Relaxed point defects in Bi2Ge2O7 (C2/m)

Each is one defect in a periodic cell, named by the atoms that it adds and removes. Nearby atoms may have rearranged, and its site needn't be the most stable one. Unless it was free, the lattice is the bulk crystal's, which may come from another functional.

One Bi vacancy (Bi15Ge16O56, net moment 1 μB), relaxed in r2SCAN:
87
Lattice="5.5973 0 9.7969 12.9208 9.1016 9.8759 -12.9208 9.1016 -9.8759" pbc="T T T"
O -7.993 7.857 -6.102
O -8.406 10.729 -6.007
Bi -6.65 11.804 -4.953
O -5.175 10.256 -3.644
Ge -5.335 8.798 -2.713
Ge -4.496 13.914 -2.456
Ge -4.965 4.77 -2.228
O -3.905 12.328 -2.08
O -6.955 8.543 -2.043
O -4.299 8.953 -1.275
O -5.211 6.175 -1.231
O -1.994 7.433 -1.144
Bi -3.529 10.987 -0.346
Bi -0.157 15.553 0.052
Bi -3.879 7.374 0.251
O 0.777 4.307 0.633
O -1.919 12.071 0.964
O -1.827 5.912 1.187
O -2.926 9.232 1.233
O 0.574 13.518 1.236
O 1.438 17.284 1.278
O 1.424 7.812 1.597
O 1.821 1.848 1.73
Ge -2.236 13.467 1.947
O 0.658 4.427 1.953
Ge -2.425 4.498 2.034
Ge 1.18 9.401 2.257
Ge 1.191 0.311 2.445
Ge 1.998 3.332 2.632
Ge 1.519 13.622 2.734
Ge -2.218 9.372 2.822
O -0.487 9.778 2.76
O -1.461 13.52 3.516
O 1.024 15.117 3.508
O 4.709 7.899 3.667
O 2.107 9.38 3.771
O 1.345 12.254 3.789
O 4.529 10.759 3.981
O 1.516 3.202 4.257
Bi -0.755 6.415 4.59
Bi 2.862 7.36 4.655
Bi 2.894 16.337 4.849
Bi 6.258 11.885 4.997
Bi 2.495 10.991 5.269
Bi 2.646 1.744 5.566
O 4.31 6.173 5.915
O 4.469 3.31 5.963
O 0.666 7.473 6.011
O 4.892 15.426 5.953
O 3.314 8.868 6.11
O 7.18 4.705 6.15
O 4.502 12.429 6.155
O 6.996 13.807 6.161
O 3.473 17.869 6.246
O 7.783 10.355 6.411
O 2.629 14.569 6.629
Ge 3.995 4.734 6.862
Ge 4.32 14.01 6.863
O 2.27 4.419 7.007
Ge 7.571 8.815 7.184
O 5.851 8.459 7.538
Ge 4.113 8.791 7.675
O 3.813 1.355 8.311
O 4.779 4.719 8.388
O 3.853 10.348 8.412
O 4.921 13.909 8.498
O 7.632 12.463 8.627
O 7.91 5.841 8.728
O 8.438 8.855 8.711
O 11.028 7.525 8.922
Bi 5.358 6.324 9.566
Bi 5.835 11.833 9.667
Bi 9.532 11.005 9.759
Bi 8.997 7.284 10.119
O 7.248 10.709 10.987
O 10.953 5.903 11.066
O 9.992 9.33 11.113
O 10.781 12.087 11.153
O 8.902 4.393 12.026
O 8.778 14.04 12.065
Ge 10.654 9.457 12.733
O 12.429 9.677 12.798
O 11.212 13.605 13.526
O 15.029 9.221 13.808
Bi 12.172 6.369 14.632
O 13.681 7.517 15.909
Ge 17.155 8.852 17.706

One interstitial H atom (Bi12Ge12HO42, charge +1), loosely relaxed in r2SCAN:
67
Lattice="1.7262 0 -9.718 0.8631 -9.1016 -4.859 -10.9853 -4.5508 -0.1184" pbc="T T T"
O -2.914 -10.55 -13.488
O -0.283 -9.126 -13.465
O -6.922 -12.228 -13.138
O -5.133 -9.013 -12.686
Ge -3.334 -9.09 -12.584
H -7.021 -11.502 -12.334
Ge -6.819 -9.006 -12.071
Ge 0.32 -9.166 -11.797
O -7.146 -10.584 -11.316
O -7.18 -7.683 -10.987
O -3.608 -5.943 -10.975
O 1.151 -4.619 -10.975
O -2.689 -9.107 -10.931
O -0.048 -7.672 -10.939
Bi -9.249 -11.016 -9.876
Bi -9.206 -7.363 -9.854
Bi -1.823 -1.812 -9.859
Bi -5.484 -11.906 -9.838
Bi -5.611 -6.291 -9.836
Bi -1.993 -7.284 -9.7
O -8.439 -9.203 -8.677
O -7.658 -5.972 -8.707
O -7.394 -12.119 -8.644
O -4.088 -7.699 -8.631
O -0.096 -6.053 -8.6
O -5.015 -4.494 -8.566
O -0.244 -3.13 -8.567
O -4.096 -10.589 -8.549
O -1.378 -9.078 -8.495
O 1.304 -8.929 -7.788
Ge -0.622 -4.616 -7.709
Ge -4.391 -9.117 -7.63
O -2.374 -4.97 -7.613
Ge -8.062 -4.744 -7.544
Ge -0.327 -9.029 -7.053
Ge -4.058 -4.655 -7.069
Ge -7.796 -9.133 -7.017
O -6.007 -9.141 -6.862
O -9.732 -4.809 -6.919
O -3.316 -9.108 -6.203
O -8.218 -7.597 -6.248
O -0.69 -7.556 -6.158
O -8.268 -10.592 -6.145
O -4.504 -6.096 -6.148
O -7.03 -4.724 -6.111
O 0.13 -4.504 -6.096
O -4.28 -3.201 -6.118
O -1.051 -1.548 -6.131
Bi -2.776 -7.268 -4.99
Bi -6.404 -11.729 -4.919
Bi -6.431 -6.509 -4.889
Bi 0.748 -6.261 -4.888
Bi 0.853 -2.576 -4.912
Bi -2.825 -1.839 -4.798
O -9.533 -8.947 -3.827
O -4.574 -7.596 -3.665
O -8.366 -6.005 -3.706
O -1.285 -5.869 -3.743
O -5.721 -4.577 -3.74
O -1.064 -2.979 -3.638
Ge -8.756 -4.473 -2.917
Ge -1.516 -4.439 -2.757
O -3.214 -4.12 -2.245
Ge -4.967 -4.465 -2.133
O -8.102 -4.431 -1.263
O -5.486 -3.02 -1.243
O -1.457 -1.344 -1.184

One interstitial H atom (Bi12Ge12HO42, charge -1), loosely relaxed in r2SCAN:
67
Lattice="1.7262 0 -9.718 0.8631 -9.1016 -4.859 -10.9853 -4.5508 -0.1184" pbc="T T T"
O -6.65 -12.168 -13.363
O -2.896 -10.568 -13.413
O -0.28 -9.137 -13.378
O -5.159 -9.271 -12.568
Ge -3.368 -9.104 -12.547
Ge -6.841 -9.081 -11.994
Ge 0.378 -9.115 -11.715
O -7.291 -10.499 -11.054
O -7.145 -7.642 -11.036
O -3.473 -5.952 -11.012
O -2.727 -9.073 -10.886
O -0.154 -7.621 -10.915
O 1 -4.532 -10.898
Bi -5.649 -11.904 -10.001
Bi -9.149 -7.264 -9.821
Bi 1.729 -6.421 -9.791
Bi -5.581 -6.332 -9.787
Bi -1.991 -7.265 -9.652
Bi -1.868 -1.874 -9.733
H -9.267 -4.757 -9.067
O -7.518 -12.164 -8.677
O -8.481 -9.16 -8.66
O -4.121 -10.564 -8.595
O -4.931 -4.507 -8.605
O -1.376 -9.1 -8.463
O -4.079 -7.679 -8.497
O -7.393 -6.181 -8.471
O -0.132 -6.007 -8.536
O -0.035 -3.031 -8.431
Ge -8.178 -4.629 -7.868
O -2.316 -4.527 -7.729
Ge -0.526 -4.537 -7.651
Ge -4.379 -9.159 -7.583
Ge -3.991 -4.523 -7.094
Ge -7.806 -9.151 -7.016
Ge -0.366 -9.126 -6.991
O -6.021 -9.144 -6.871
O -9.691 -4.514 -6.716
O -7.103 -4.628 -6.301
O -8.276 -10.636 -6.184
O -8.248 -7.684 -6.154
O -4.36 -3.075 -6.171
O -3.339 -9.18 -6.122
O -0.692 -7.649 -6.09
O -4.31 -5.935 -6.094
O -1.019 -1.495 -6.055
O 0.121 -4.546 -6.001
Bi -6.48 -6.373 -5.103
Bi -6.479 -11.766 -4.883
Bi -10.116 -10.931 -4.894
Bi -2.75 -7.322 -4.888
Bi 0.828 -2.63 -4.874
Bi -2.89 -1.841 -4.771
O -9.548 -9.029 -3.756
O -8.318 -6.034 -3.779
O -5.892 -4.557 -3.753
O -4.681 -7.639 -3.713
O -1.054 -3.035 -3.675
O -1.181 -5.993 -3.615
Ge -8.748 -4.543 -2.929
Ge -1.504 -4.48 -2.78
O 0.442 -0.107 -2.775
O -3.27 -4.192 -2.697
Ge -4.975 -4.474 -2.222
O -8.057 -4.482 -1.288
O -5.377 -3.059 -1.243
O -1.59 -1.482 -1.214

One interstitial H atom (Bi6Ge6HO21), relaxed in r2SCAN with the lattice free:
34
Lattice="4.4008 -4.4168 -4.5666 9.1915 0.7143 -9.451 -2.7519 -0.6164 14.1784" pbc="T T T"
O 10.847 -2.474 -10.472
Bi 9.088 -2.194 -9.145
Ge 7 0.474 -6.717
O 7.465 -4.107 -5.863
O 6.703 -0.959 -5.768
O 10.224 -2.816 -5.683
Bi 8.181 -2.381 -4.524
O 6.041 -2.832 -3.52
O 5.176 0.191 -3.474
Ge 5.632 -4.257 -2.591
O 7.798 -0.12 -2.462
O 3.918 -4.251 -2.124
Ge 6.106 0.106 -1.97
O 6.507 -4.307 -1.063
O 9.042 -2.921 -0.973
O 5.74 -1.308 -1.024
Bi 3.473 -1.635 -0.235
Bi 7.283 -2.615 0.224
O 1.6 -1.295 1.058
O 4.275 0.037 1.159
O 4.772 -3.148 1.491
H 4.887 -2.48 2.257
Ge 5.174 0.097 2.672
O 5.051 -1.483 3.43
O 5.584 -4.597 3.73
Bi 2.682 -1.926 4.591
O 0.884 -1.635 5.812
O 4.051 -3.256 5.889
O 3.456 -0.212 5.886
Ge 3.753 -4.695 6.816
Ge 0.283 -0.35 6.816
O 2.074 -4.593 7.337
Bi 1.795 -2.139 9.404
O -0.269 -1.755 10.526

Hf in place of one Bi atom (Bi11Ge12HfO42, charge +1), loosely relaxed in r2SCAN:
66
Lattice="1.7262 0 -9.718 0.8631 -9.1016 -4.859 -10.9853 -4.5508 -0.1184" pbc="T T T"
O -7.312 -12.124 -13.592
O -2.889 -10.582 -13.502
O -0.352 -9.107 -13.376
O -5.147 -9.353 -12.615
Ge -3.369 -9.134 -12.583
Ge -6.822 -9.135 -12.013
Ge 0.302 -9.111 -11.717
O -7.107 -7.654 -11.104
O -7.23 -10.543 -11.035
O -3.751 -6.059 -10.996
O -2.679 -9.075 -10.942
O -0.154 -7.606 -10.919
O 1.031 -4.642 -10.924
Bi -5.558 -11.785 -9.868
Bi -9.239 -11.007 -9.871
Bi -9.189 -7.336 -9.878
Bi -5.669 -6.292 -9.772
Bi -1.782 -1.785 -9.77
Bi -2.005 -7.223 -9.664
O -7.804 -5.871 -8.684
O -7.414 -12.09 -8.606
O -8.486 -9.191 -8.643
O -4.161 -7.704 -8.557
O -4.048 -10.578 -8.453
O -0.144 -6.033 -8.543
O -5.035 -4.397 -8.543
O -0.107 -3.047 -8.477
O -1.362 -8.938 -8.355
O 1.351 -9.113 -7.773
O -2.351 -4.651 -7.756
Ge -0.563 -4.558 -7.671
Ge -8.194 -4.464 -7.702
Ge -4.411 -9.118 -7.545
Ge -3.997 -4.483 -7.078
Ge -7.857 -9.18 -6.982
Ge -0.234 -8.968 -6.968
O -6.063 -9.34 -6.827
O -9.76 -4.579 -6.846
O -7.057 -4.479 -6.312
O -8.255 -7.653 -6.194
O -8.457 -10.593 -6.099
O -3.351 -9.043 -6.095
O -4.351 -5.937 -6.132
O -4.246 -3.058 -6.083
O 0.107 -4.587 -6.019
O -0.999 -1.507 -6.034
O -0.334 -7.548 -5.912
Bi -6.474 -6.338 -5.088
Bi -6.306 -11.75 -5.021
Bi 0.813 -2.689 -4.853
Bi -2.831 -7.252 -4.846
Hf 0.835 -6.273 -4.831
Bi -2.853 -1.767 -4.737
O -8.325 -5.988 -3.852
O -9.533 -9.138 -3.791
O -4.726 -7.639 -3.754
O -5.858 -4.564 -3.763
O -0.913 -6.064 -3.701
O -1.176 -3.156 -3.651
Ge -8.704 -4.511 -2.958
Ge -1.49 -4.656 -2.789
O -3.263 -4.875 -2.612
Ge -4.997 -4.634 -2.206
O -8.013 -4.475 -1.32
O -5.294 -3.171 -1.235
O -1.462 -1.296 -1.136

Hf in place of one Bi atom (Bi11Ge12HfO42, charge -1), loosely relaxed in r2SCAN:
66
Lattice="1.7262 0 -9.718 0.8631 -9.1016 -4.859 -10.9853 -4.5508 -0.1184" pbc="T T T"
O -7.336 -12.227 -13.58
O -2.941 -10.626 -13.43
O -0.457 -9.16 -13.317
Ge -3.371 -9.174 -12.513
O -5.133 -9.41 -12.368
Ge -6.858 -9.163 -11.955
Ge 0.282 -9.228 -11.707
O -7.169 -7.678 -11.085
O -7.306 -10.587 -11.023
O -2.613 -9.077 -10.913
O -0.039 -7.719 -10.856
O -3.697 -5.78 -10.944
O 0.958 -4.722 -10.948
Bi -5.579 -11.828 -9.829
Bi -5.566 -6.243 -9.84
Bi 1.718 -2.778 -9.803
Bi -1.986 -7.151 -9.748
Bi 1.716 -6.473 -9.729
O -7.815 -5.971 -8.711
O -7.442 -12.131 -8.604
O -4.194 -10.38 -8.615
O -8.551 -9.155 -8.636
O -3.993 -7.529 -8.538
O -0.173 -6.019 -8.534
O -5.035 -4.475 -8.464
O -0.124 -3.044 -8.484
O -1.381 -8.894 -8.38
Ge -8.208 -4.586 -7.707
O -2.334 -4.635 -7.682
Ge -0.546 -4.536 -7.65
Ge -4.407 -8.968 -7.594
Ge -7.861 -9.044 -7.01
Ge -0.226 -8.994 -7.025
O -6.088 -8.825 -6.983
Ge -3.977 -4.511 -7.011
O 1.2 -0.259 -6.787
O -7.079 -4.522 -6.319
O -8.349 -7.578 -6.161
O -8.294 -10.513 -6.111
O -3.414 -9.094 -6.122
O -4.215 -3.05 -6.052
O -0.128 -7.568 -6
O -4.321 -5.922 -6.01
O 0.173 -4.614 -6.019
O -1.039 -1.592 -5.96
Hf -10.033 -10.885 -4.998
Bi -6.414 -6.297 -4.989
Bi -6.483 -11.716 -4.806
Bi 0.822 -2.731 -4.778
Bi -2.864 -1.8 -4.651
Bi -2.806 -7.186 -4.624
O -9.424 -9.168 -3.812
O -4.797 -7.722 -3.755
O -8.288 -6.023 -3.756
O -0.649 -6.234 -3.685
O -5.845 -4.515 -3.706
O -1.259 -3.363 -3.707
O -3.084 -5.649 -2.981
O 0.489 -0.108 -2.977
Ge -1.475 -4.89 -2.853
Ge -8.707 -4.532 -2.909
Ge -4.749 -4.31 -2.156
O -5.724 -2.832 -1.252
O -8.171 -4.449 -1.225
O -1.52 -1.302 -1.205
Bi -3.725 -1.841 -0.207

Hf in place of one Bi atom (Bi11Ge12HfO42, charge +1), loosely relaxed in HSE06:
66
Lattice="1.7262 0 -9.718 0.8631 -9.1016 -4.859 -10.9853 -4.5508 -0.1184" pbc="T T T"
O -7.352 -12.133 -13.57
O -2.896 -10.572 -13.514
O -0.382 -9.118 -13.365
O -5.134 -9.317 -12.556
Ge -3.369 -9.134 -12.583
Ge -6.816 -9.124 -11.999
Ge 0.295 -9.13 -11.715
O -7.088 -7.646 -11.092
O -7.211 -10.519 -11.009
O -2.659 -9.083 -10.954
O -3.752 -6.069 -10.999
O -0.149 -7.635 -10.905
O 1.052 -4.639 -10.946
Bi -5.573 -11.794 -9.861
Bi -9.242 -10.963 -9.866
Bi -9.191 -7.322 -9.873
Bi -5.648 -6.301 -9.788
Bi -1.769 -1.76 -9.77
Bi -1.979 -7.254 -9.67
O -7.818 -5.876 -8.689
O -7.405 -12.097 -8.618
O -8.51 -9.179 -8.629
O -4.167 -7.709 -8.567
O -0.15 -6.003 -8.564
O -4.072 -10.571 -8.471
O -5.004 -4.398 -8.539
O -0.103 -3.045 -8.495
O -1.345 -8.935 -8.348
O -2.334 -4.616 -7.708
Ge -8.214 -4.48 -7.707
Ge -0.558 -4.543 -7.673
Ge -4.431 -9.118 -7.565
Ge -3.982 -4.482 -7.067
Ge -7.869 -9.185 -6.972
Ge -0.224 -8.963 -6.965
O -6.081 -9.324 -6.877
O -9.781 -4.62 -6.887
O -7.076 -4.486 -6.322
O -8.265 -7.667 -6.175
O -8.466 -10.587 -6.092
O -3.374 -9.042 -6.11
O -4.347 -5.929 -6.127
O -4.227 -3.058 -6.081
O 0.124 -4.573 -6.031
O -1.011 -1.515 -6.028
O -0.314 -7.541 -5.926
Bi -6.51 -6.308 -5.094
Bi -6.263 -11.793 -5.024
Bi -2.875 -7.254 -4.864
Hf 0.835 -6.283 -4.827
Bi 0.802 -2.73 -4.849
Bi -2.856 -1.783 -4.752
O -8.324 -5.966 -3.866
O -9.527 -9.133 -3.772
O -4.725 -7.65 -3.764
O -5.838 -4.575 -3.766
O -0.924 -6.058 -3.715
O -1.196 -3.174 -3.669
Ge -8.7 -4.504 -2.956
O 0.506 -0.006 -2.863
Ge -1.491 -4.664 -2.797
O -3.258 -4.857 -2.572
Ge -4.993 -4.653 -2.206
O -7.979 -4.487 -1.337
O -5.296 -3.191 -1.239
O -1.461 -1.274 -1.121

Hf in place of one Bi atom (Bi11Ge12HfO42, charge -1), loosely relaxed in HSE06:
66
Lattice="1.7262 0 -9.718 0.8631 -9.1016 -4.859 -10.9853 -4.5508 -0.1184" pbc="T T T"
O -7.332 -12.226 -13.568
O -2.961 -10.604 -13.443
O -0.481 -9.152 -13.298
Ge -3.376 -9.163 -12.513
O -5.129 -9.373 -12.34
Ge -6.853 -9.145 -11.944
Ge 0.271 -9.229 -11.699
O -7.169 -7.666 -11.081
O -7.299 -10.559 -11.007
O 0.965 -4.724 -10.97
O -2.604 -9.088 -10.922
O -3.713 -5.789 -10.941
O -0.041 -7.729 -10.838
Bi -5.59 -11.839 -9.819
Bi -5.55 -6.23 -9.84
Bi 1.716 -2.774 -9.796
Bi -1.979 -7.194 -9.729
Bi 1.712 -6.441 -9.735
O -7.847 -5.959 -8.719
O -7.447 -12.142 -8.607
O -4.196 -10.404 -8.62
O -8.57 -9.152 -8.625
O -4 -7.563 -8.552
O -0.185 -6.003 -8.554
O -5.008 -4.475 -8.462
O -0.112 -3.048 -8.485
O -1.362 -8.897 -8.375
Ge -8.227 -4.586 -7.707
Ge -0.541 -4.531 -7.654
Ge -4.417 -8.993 -7.61
O -2.32 -4.614 -7.645
Ge -7.86 -9.053 -7.007
Ge -0.219 -8.998 -7.018
O -6.096 -8.855 -7.024
Ge -3.966 -4.506 -7.004
O 1.183 -0.254 -6.805
O -7.105 -4.527 -6.322
O -8.338 -7.597 -6.151
O -8.285 -10.513 -6.101
O -3.438 -9.109 -6.136
O -4.209 -3.048 -6.053
O -0.097 -7.567 -6.018
O -4.32 -5.904 -6.005
O 0.194 -4.608 -6.031
O -1.042 -1.591 -5.958
Hf -10.022 -10.887 -5
Bi -6.422 -6.267 -4.984
Bi -6.463 -11.74 -4.805
Bi 0.829 -2.765 -4.785
Bi -2.867 -1.804 -4.674
Bi -2.83 -7.182 -4.618
O -9.414 -9.163 -3.802
O -8.282 -6.013 -3.762
O -4.798 -7.713 -3.747
O -0.646 -6.226 -3.711
O -5.843 -4.513 -3.714
O -1.263 -3.374 -3.727
O -3.069 -5.66 -3.003
O 0.495 -0.135 -2.95
Ge -1.468 -4.893 -2.872
Ge -8.71 -4.536 -2.907
Ge -4.754 -4.316 -2.14
O -8.156 -4.449 -1.231
O -5.708 -2.837 -1.234
O -1.529 -1.287 -1.188
Bi -3.74 -1.802 -0.199

Hf in place of one Bi atom (Bi11Ge12HfO42, atomic moments summing to 0.7 μB), loosely relaxed in HSE06:
66
Lattice="1.7262 0 -9.718 0.8631 -9.1016 -4.859 -10.9853 -4.5508 -0.1184" pbc="T T T"
O -7.282 -12.074 -13.59
O -2.995 -10.563 -13.509
O -0.298 -9.094 -13.386
Ge -3.577 -9.212 -12.512
O -5.218 -9.788 -12.117
Ge -6.904 -9.241 -11.919
O -8.875 -13.628 -11.721
Ge 0.334 -9.092 -11.736
O -7.459 -10.631 -10.99
O -2.639 -9.099 -10.985
O -7.034 -7.739 -11.032
O -0.134 -7.599 -10.92
O -3.713 -6.002 -10.94
O 1.042 -4.655 -10.944
Bi -5.643 -11.791 -9.882
Bi -9.201 -7.291 -9.884
Bi -5.646 -6.297 -9.774
Bi -2.012 -7.274 -9.704
Bi 1.656 -6.421 -9.676
Bi -1.808 -1.702 -9.704
O -7.534 -12.235 -8.652
O -7.829 -5.83 -8.686
O -8.542 -9.14 -8.632
O -4.134 -7.733 -8.586
O -0.346 -5.878 -8.575
O -4.975 -4.377 -8.582
O -3.935 -10.581 -8.485
O -0.006 -2.956 -8.474
O -1.299 -8.968 -8.379
Ge -8.183 -4.406 -7.71
Ge -0.581 -4.413 -7.65
Ge -4.364 -9.151 -7.578
O -2.325 -4.084 -7.612
Ge -3.999 -4.349 -7.082
O -6.058 -9.394 -7.022
Ge -7.832 -9.149 -7.01
Ge -0.171 -9.082 -7.009
O -7.024 -4.357 -6.368
O -4.227 -5.841 -6.195
O -8.401 -10.552 -6.119
O -3.431 -9.058 -6.061
O -8.183 -7.671 -6.142
O -4.4 -2.987 -6.059
O 0.061 -7.64 -6.048
O 0.167 -4.548 -6.039
O -0.93 -1.464 -6.01
Bi -6.278 -11.779 -5.064
Bi -6.427 -6.381 -5.073
Hf -10.083 -10.826 -5.005
Bi -2.744 -7.111 -5.011
Bi 0.829 -2.706 -4.813
Bi -2.859 -1.779 -4.794
O -9.468 -9.147 -3.768
O -8.218 -6.107 -3.839
O -0.901 -6.022 -3.798
O -5.837 -4.563 -3.774
O -5.337 -7.728 -3.697
O -1.137 -3.168 -3.652
O -10.458 -5.008 -2.999
Ge -8.699 -4.648 -2.973
Ge -1.478 -4.665 -2.807
O -3.247 -4.796 -2.587
Ge -4.985 -4.617 -2.222
O -7.996 -4.543 -1.348
O -5.317 -3.153 -1.277
O -1.538 -1.311 -1.119

Co in place of one Ge atom (Bi12CoGe11O42, charge -1, atomic moments summing to 3.8 μB), loosely relaxed in r2SCAN:
66
Lattice="1.7262 0 -9.718 0.8631 -9.1016 -4.859 -10.9853 -4.5508 -0.1184" pbc="T T T"
O -6.502 -12.025 -13.483
O -3.265 -10.535 -13.435
O -0.59 -9.041 -13.318
O 2.134 -8.963 -12.786
Ge -3.515 -9.07 -12.504
Ge -6.95 -9.116 -11.865
Ge 0.573 -9.037 -11.95
O -5.171 -8.952 -11.847
O -7.366 -10.586 -10.983
O -2.523 -9.13 -11.02
O -7.392 -7.627 -11.029
O 0.2 -7.615 -10.959
O -3.553 -6.043 -10.945
O 1.023 -4.51 -10.914
Bi -1.902 -7.31 -9.811
Bi -9.245 -7.144 -9.789
Bi -5.601 -6.46 -9.799
Bi -5.662 -11.823 -9.733
Bi 1.666 -6.314 -9.671
Bi -1.973 -1.82 -9.651
O -7.722 -12.293 -8.6
O -3.727 -10.586 -8.575
O -1.17 -9.154 -8.589
O -8.663 -9.001 -8.61
O -7.473 -6.095 -8.605
O -4.889 -4.564 -8.618
O -3.77 -7.639 -8.542
O -0.409 -5.936 -8.543
O -0.223 -3.047 -8.503
Co -7.841 -4.504 -7.801
O -5.997 -9.174 -7.701
Ge -4.196 -9.13 -7.702
Ge -0.668 -4.488 -7.588
Ge -7.694 -9.082 -7.12
O -2.379 -4.173 -7.141
Ge -4.151 -4.468 -7.004
Ge -0.519 -9.161 -6.937
O -8.074 -10.537 -6.208
O -3.537 -9.092 -6.053
O -8.057 -7.664 -6.148
O -0.913 -7.674 -6.086
O -4.47 -5.962 -6.132
O 0.251 -4.621 -6.074
O -7.09 -4.46 -6.094
O -4.601 -3.032 -6.078
O -0.604 -1.367 -6.094
Bi -6.438 -11.848 -5.028
Bi -10.09 -7.347 -5.01
Bi -6.484 -6.289 -4.974
Bi -2.751 -1.849 -4.994
Bi -10.035 -11.06 -4.946
Bi -2.821 -7.241 -4.836
O -9.399 -9.185 -3.768
O -8.495 -6.064 -3.77
O -4.859 -7.632 -3.724
O -0.946 -6.073 -3.68
O -1.091 -3.123 -3.694
O -5.868 -4.537 -3.648
O -3.196 -4.907 -2.79
Ge -8.892 -4.648 -2.806
Ge -1.426 -4.61 -2.813
O -10.571 -4.721 -2.174
Ge -4.859 -4.625 -2.185
O -7.928 -4.66 -1.307
O -5.072 -3.156 -1.263
O -1.871 -1.525 -1.225

Co in place of one Ge atom (Bi12CoGe11O42, charge +1, atomic moments summing to 3.9 μB), loosely relaxed in r2SCAN:
66
Lattice="1.7262 0 -9.718 0.8631 -9.1016 -4.859 -10.9853 -4.5508 -0.1184" pbc="T T T"
O -6.822 -12.269 -13.453
O -3.039 -10.525 -13.513
O -0.52 -9.122 -13.425
Ge -3.39 -9.069 -12.575
O -5.164 -8.955 -12.386
Ge 0.363 -9.212 -11.878
Ge -6.887 -9.021 -11.924
O -7.208 -10.501 -11.017
O -2.598 -9.115 -10.981
O -7.297 -7.594 -10.97
O -3.558 -5.961 -10.973
O 0.095 -7.749 -10.92
O 1.149 -4.497 -10.915
Bi -5.587 -11.877 -9.871
Bi -9.218 -10.93 -9.852
Bi -1.905 -7.302 -9.774
Bi -5.569 -6.374 -9.849
Bi -1.934 -1.82 -9.842
Bi -9.262 -7.255 -9.722
O -7.494 -12.143 -8.629
O -4.048 -10.547 -8.616
O -8.607 -9.141 -8.579
O -3.939 -7.639 -8.64
O -7.468 -6.076 -8.633
O -0.187 -6.06 -8.566
O -4.87 -4.571 -8.615
O -0.33 -3.155 -8.571
O -1.382 -9.097 -8.484
Ge -4.334 -9.076 -7.689
Co -7.994 -4.657 -7.704
O 1.276 -9.024 -7.629
Ge -0.609 -4.618 -7.629
O 1.203 -0.435 -7.418
O -2.31 -4.865 -7.173
O -6.019 -8.964 -7.145
Ge -7.785 -9.107 -7
Ge -0.384 -9.078 -6.999
Ge -4.068 -4.624 -7.03
O -3.354 -9.086 -6.198
O -4.403 -3.126 -6.159
O -8.164 -10.577 -6.094
O -8.188 -7.627 -6.127
O -4.528 -6.066 -6.121
O -7.117 -4.618 -6.112
O 0.293 -4.544 -6.089
O -0.975 -1.556 -6.102
O -0.7 -7.636 -6.03
Bi -2.792 -7.252 -4.954
Bi -6.483 -11.818 -4.875
Bi -6.472 -6.415 -4.934
Bi 0.85 -2.659 -4.877
Bi -2.831 -1.847 -4.86
Bi 0.846 -6.334 -4.784
O -9.539 -9.014 -3.729
O -4.683 -7.59 -3.722
O -8.407 -6.006 -3.74
O -5.758 -4.551 -3.734
O -1.117 -3.046 -3.705
O -1.212 -5.945 -3.638
Ge -8.795 -4.513 -2.884
Ge -1.502 -4.462 -2.723
O -3.209 -4.211 -2.256
Ge -4.973 -4.472 -2.142
O -8.042 -4.512 -1.272
O -5.484 -3.017 -1.266
O -1.555 -1.428 -1.181

Co in place of one Ge atom (Bi12CoGe11O42, charge +3, atomic moments summing to 3.9 μB), loosely relaxed in r2SCAN:
66
Lattice="1.7262 0 -9.718 0.8631 -9.1016 -4.859 -10.9853 -4.5508 -0.1184" pbc="T T T"
O -6.834 -12.273 -13.497
O -2.956 -10.556 -13.508
O -0.459 -9.122 -13.425
O -5.12 -9.088 -12.633
Ge -3.337 -9.08 -12.606
Ge -6.751 -9.052 -11.941
Ge 0.319 -9.132 -11.819
O -7.058 -10.517 -10.989
O -2.612 -9.052 -10.986
O 1.192 -4.54 -10.987
O -7.036 -7.629 -10.908
O -0.037 -7.647 -10.908
O -3.743 -6.02 -10.947
Bi -5.565 -11.904 -9.868
Bi -9.21 -10.957 -9.878
Bi -5.622 -6.281 -9.776
Bi -1.903 -1.836 -9.847
Bi -1.903 -7.236 -9.728
Bi 1.717 -2.755 -9.69
O -4.164 -10.534 -8.669
O -4.193 -7.648 -8.682
O -7.508 -6.035 -8.659
O -7.44 -12.155 -8.646
O -8.569 -9.16 -8.61
O -0.121 -6.052 -8.588
O -4.949 -4.517 -8.567
O -0.219 -3.117 -8.559
O -1.401 -9.025 -8.461
Ge -4.465 -9.092 -7.669
O 1.307 -9.075 -7.697
Co -8.017 -4.619 -7.682
Ge -0.564 -4.603 -7.658
O -2.321 -4.857 -7.503
O 1.22 -0.145 -7.112
Ge -7.854 -9.12 -6.983
Ge -0.336 -9.061 -7.012
Ge -4.018 -4.595 -7.038
O -6.071 -9.103 -6.927
O -3.351 -9.11 -6.265
O -8.259 -10.598 -6.096
O -8.234 -7.619 -6.118
O -4.431 -6.037 -6.097
O -7.026 -4.61 -6.145
O 0.228 -4.543 -6.059
O -4.32 -3.12 -6.096
O -0.976 -1.5 -6.052
O -0.636 -7.614 -6.03
Bi -2.771 -7.285 -4.973
Bi -6.44 -6.423 -4.96
Bi -6.471 -11.749 -4.889
Bi -2.827 -1.778 -4.856
Bi 0.832 -6.333 -4.76
Bi 0.833 -2.667 -4.833
O -4.683 -7.591 -3.787
O -8.358 -6.03 -3.767
O -9.556 -8.998 -3.651
O -1.294 -5.968 -3.696
O -5.739 -4.584 -3.732
O -1.255 -3.088 -3.712
Ge -8.761 -4.534 -2.911
Ge -1.589 -4.517 -2.724
Ge -5.034 -4.524 -2.106
O -3.251 -4.439 -2.066
O -8.036 -4.504 -1.28
O -5.485 -3.038 -1.258
O -1.517 -1.411 -1.198
